Relaxed crystal structures

Cs2LiYI6 (Fm-3m), relaxed in r2SCAN+rVV10:
{"group": "Fm-3m", "cell": {"a": 11.863}, "sites": [["Cs", "8c", 0.25, 0.25, 0.25], ["Li", "4a", 0, 0, 0], ["Y", "4b", 0.5, 0.5, 0.5], ["I", "24e", 0.2474, 0, 0]]}

Cs2NaIrI6 (Fm-3m), relaxed in r2SCAN+rVV10:
{"group": "Fm-3m", "cell": {"a": 11.57}, "sites": [["Cs", "8c", 0.25, 0.25, 0.25], ["Na", "4a", 0, 0, 0], ["Ir", "4b", 0.5, 0.5, 0.5], ["I", "24e", 0.2677, 0, 0]]}

Cs2LiAlI6 (Fm-3m), relaxed in r2SCAN+rVV10:
{"group": "Fm-3m", "cell": {"a": 11.495}, "sites": [["Cs", "8c", 0.25, 0.25, 0.25], ["Li", "4a", 0, 0, 0], ["Al", "4b", 0.5, 0.5, 0.5], ["I", "24e", 0.2592, 0, 0]]}

Cs2CaSnBr6 (Fm-3m), relaxed in r2SCAN+rVV10:
{"group": "Fm-3m", "cell": {"a": 11.473}, "sites": [["Cs", "8c", 0.25, 0.25, 0.25], ["Ca", "4a", 0, 0, 0], ["Sn", "4b", 0.5, 0.5, 0.5], ["Br", "24e", 0.2466, 0, 0]]}

Cs2PbCdBr6 (Fm-3m), relaxed in r2SCAN+rVV10:
{"group": "Fm-3m", "cell": {"a": 11.365}, "sites": [["Cs", "8c", 0.25, 0.25, 0.25], ["Cd", "4a", 0, 0, 0], ["Pb", "4b", 0.5, 0.5, 0.5], ["Br", "24e", 0.2411, 0, 0]]}

Cs2ScInBr6 (Fm-3m), relaxed in r2SCAN:
{"group": "Fm-3m", "cell": {"a": 11.545}, "sites": [["Cs", "8c", 0.25, 0.25, 0.25], ["Sc", "4a", 0, 0, 0], ["In", "4b", 0.5, 0.5, 0.5], ["Br", "24e", 0.2297, 0, 0]]}

Cs2ScInBr6 (I4/m), relaxed in r2SCAN+rVV10:
{"group": "I4/m", "cell": {"a": 7.963, "c": 11.636}, "sites": [["Cs", "4d", 0, 0.5, 0.25], ["Sc", "2a", 0, 0, 0], ["In", "2b", 0, 0, 0.5], ["Br", "4e", 0, 0, 0.2289], ["Br", "8h", 0.1778, 0.28, 0]]}
